Relaxed structures: Im-3m Li(100) on I41md TaP(001)

9 cells of Li(100) on 10 of TaP(001), with [010] along [3-10]; the film is strained by +0.7% and +0.7% in the plane and −0.9% along its normal. The learned potential PET-MAD placed the film on the substrate, for up to three pairs of terminations. DFT then relaxed up to 6 Å on each side of the interface, with the rest of the substrate held and the rest of the film rigid, and the same atoms of each slab alone.

The interface (Li63P50Ta50), relaxed in r2SCAN+rVV10:
163
Lattice="3.3177 9.9531 0 -9.9531 3.3177 0 0 0 38.4" pbc="T T F"
P -1.655 1.647 7.374
P -8.29 4.965 7.374
P -4.973 4.965 7.374
P -1.655 4.965 7.374
P -8.29 8.282 7.374
P -4.973 8.282 7.374
P -1.655 8.282 7.374
P 1.663 8.282 7.374
P -4.973 11.6 7.374
P -1.655 11.6 7.374
Ta -6.629 3.305 8.289
Ta -3.311 3.305 8.289
Ta 0.007 3.305 8.289
Ta -6.629 6.622 8.289
Ta -3.311 6.622 8.289
Ta 0.007 6.622 8.289
Ta -6.629 9.94 8.289
Ta -3.311 9.94 8.289
Ta 0.007 9.94 8.289
Ta -6.629 13.258 8.289
P -3.315 1.648 10.228
P 0.003 1.648 10.228
P -6.633 4.966 10.228
P -3.315 4.966 10.228
P 0.003 4.966 10.228
P -6.633 8.284 10.228
P -3.315 8.284 10.228
P 0.003 8.284 10.228
P -6.633 11.601 10.228
P -3.315 11.601 10.228
Ta -8.293 3.307 11.194
Ta -4.976 3.307 11.194
Ta -1.658 3.307 11.194
Ta -8.293 6.625 11.194
Ta -4.976 6.625 11.194
Ta -1.658 6.625 11.194
Ta 1.66 6.625 11.194
Ta -4.976 9.943 11.194
Ta -1.658 9.943 11.194
Ta 1.66 9.943 11.194
P 0 0 13.069
P -6.635 3.318 13.069
P -3.318 3.318 13.069
P 0 3.318 13.069
P -6.635 6.635 13.069
P -3.318 6.635 13.069
P 0 6.635 13.069
P -6.635 9.953 13.069
P -3.318 9.953 13.069
P 0 9.953 13.069
Ta -4.977 1.659 14.013
Ta -1.659 1.659 14.013
Ta -8.294 4.976 14.013
Ta -4.976 4.976 14.013
Ta -1.659 4.976 14.013
Ta 1.659 4.977 14.013
Ta -4.977 8.294 14.013
Ta -1.659 8.294 14.013
Ta 1.659 8.294 14.013
Ta -4.976 11.612 14.013
P -8.296 3.316 15.904
P -4.973 3.317 15.906
P -1.658 3.318 15.907
P -8.296 6.636 15.906
P -4.973 6.637 15.905
P -1.655 6.637 15.911
P 1.656 6.638 15.909
P -4.976 9.953 15.908
P -1.656 9.951 15.909
P 1.655 9.951 15.909
Ta -3.317 1.658 16.862
Ta -0.002 1.657 16.857
Ta -6.634 4.976 16.852
Ta -3.313 4.978 16.858
Ta 0 4.977 16.864
Ta -6.636 8.295 16.856
Ta -3.311 8.294 16.864
Ta -0.001 8.295 16.875
Ta -6.641 11.613 16.861
Ta -3.315 11.612 16.855
P -1.662 1.66 18.787
P -8.292 4.965 18.771
P -4.976 4.989 18.771
P -1.652 4.979 18.791
P 1.66 4.99 18.787
P -4.977 8.284 18.779
P -1.653 8.297 18.814
P 1.652 8.295 18.805
P -4.975 11.624 18.773
P -1.657 11.601 18.786
Ta -0.005 0.003 19.611
Ta -6.622 3.317 19.584
Ta -3.329 3.325 19.588
Ta 0.018 3.311 19.586
Ta -6.646 6.635 19.589
Ta -3.313 6.635 19.615
Ta -0.003 6.634 19.633
Ta -6.617 9.961 19.591
Ta -3.336 9.951 19.592
Ta 0.006 9.96 19.627
Li -1.685 1.709 21.238
Li -1.592 4.914 21.248
Li -8.252 4.977 21.219
Li -5.007 4.951 21.211
Li -4.983 8.246 21.235
Li -4.979 11.687 21.219
Li 1.599 8.307 21.307
Li -8.245 8.354 21.261
Li -1.698 11.547 21.266
Li -1.622 8.308 21.353
Li -3.481 3.164 22.537
Li 0.265 3.437 22.544
Li -3.554 9.892 22.525
Li -6.562 10.119 22.486
Li -6.754 3.321 22.644
Li -3.172 6.298 22.578
Li -6.424 6.625 22.637
Li -0.142 0.295 22.653
Li -0.04 6.551 23.242
Li 0.105 10.001 23.172
Li -5.626 11.951 24.448
Li -1.576 3.285 24.466
Li -4.885 4.549 24.496
Li -8.169 5.373 24.499
Li -3.969 7.904 24.488
Li -7.156 8.639 24.537
Li -2.45 11.231 24.493
Li -0.414 1.085 25.98
Li -3.731 2.191 25.98
Li -7.049 3.297 25.98
Li 0.692 4.403 25.98
Li -2.626 5.509 25.98
Li -5.943 6.615 25.98
Li 1.798 7.721 25.98
Li -1.52 8.827 25.98
Li -4.837 9.933 25.98
Li -1.519 3.299 27.649
Li -4.837 4.405 27.649
Li -8.155 5.511 27.649
Li -0.414 6.617 27.649
Li -3.731 7.722 27.649
Li -7.049 8.828 27.649
Li 0.692 9.934 27.649
Li -2.625 11.04 27.649
Li -5.943 12.146 27.649
Li -0.411 1.091 29.303
Li -3.729 2.197 29.303
Li -7.046 3.303 29.303
Li 0.695 4.409 29.303
Li -2.623 5.515 29.303
Li -5.94 6.621 29.303
Li 1.801 7.727 29.303
Li -1.517 8.832 29.303
Li -4.835 9.938 29.303
Li -1.517 3.302 31.135
Li -4.834 4.408 31.135
Li -8.152 5.514 31.135
Li -0.411 6.62 31.135
Li -3.728 7.726 31.135
Li -7.046 8.832 31.135
Li 0.695 9.938 31.135
Li -2.622 11.043 31.135
Li -5.94 12.149 31.135

The strained slab of Im-3m Li(100) alone (Li63), relaxed in r2SCAN+rVV10:
63
Lattice="3.3177 9.9531 0 -9.9531 3.3177 0 0 0 24" pbc="T T F"
Li -1.476 3.294 6.705
Li -4.794 4.4 6.705
Li -8.112 5.506 6.705
Li -0.37 6.612 6.705
Li -3.688 7.717 6.705
Li -7.006 8.823 6.705
Li 0.736 9.929 6.705
Li -2.582 11.035 6.705
Li -5.9 12.141 6.705
Li -0.37 1.081 8.583
Li -3.688 2.187 8.583
Li -7.006 3.293 8.583
Li 0.736 4.399 8.583
Li -2.582 5.505 8.583
Li -5.9 6.611 8.583
Li 1.841 7.717 8.583
Li -1.476 8.823 8.583
Li -4.794 9.928 8.583
Li -1.477 3.292 10.343
Li -4.794 4.398 10.343
Li -8.112 5.504 10.343
Li -0.371 6.61 10.343
Li -3.688 7.716 10.343
Li -7.006 8.822 10.343
Li 0.735 9.927 10.343
Li -2.583 11.033 10.343
Li -5.9 12.139 10.343
Li -0.371 1.079 12.001
Li -3.689 2.185 12.001
Li -7.007 3.291 12.001
Li 0.735 4.397 12.001
Li -2.583 5.503 12.001
Li -5.901 6.609 12.001
Li 1.841 7.715 12.001
Li -1.477 8.821 12.001
Li -4.795 9.927 12.001
Li -1.477 3.293 13.671
Li -4.795 4.399 13.671
Li -8.112 5.505 13.671
Li -0.371 6.611 13.671
Li -3.689 7.716 13.671
Li -7.006 8.822 13.671
Li 0.735 9.928 13.671
Li -2.583 11.034 13.671
Li -5.901 12.14 13.671
Li -0.368 1.085 15.325
Li -3.686 2.191 15.325
Li -7.004 3.297 15.325
Li 0.738 4.403 15.325
Li -2.58 5.509 15.325
Li -5.898 6.615 15.325
Li 1.843 7.721 15.325
Li -1.474 8.827 15.325
Li -4.792 9.932 15.325
Li -1.474 3.296 17.156
Li -4.792 4.402 17.156
Li -8.109 5.508 17.156
Li -0.368 6.614 17.156
Li -3.686 7.72 17.156
Li -7.003 8.826 17.156
Li 0.738 9.932 17.156
Li -2.58 11.037 17.156
Li -5.898 12.143 17.156
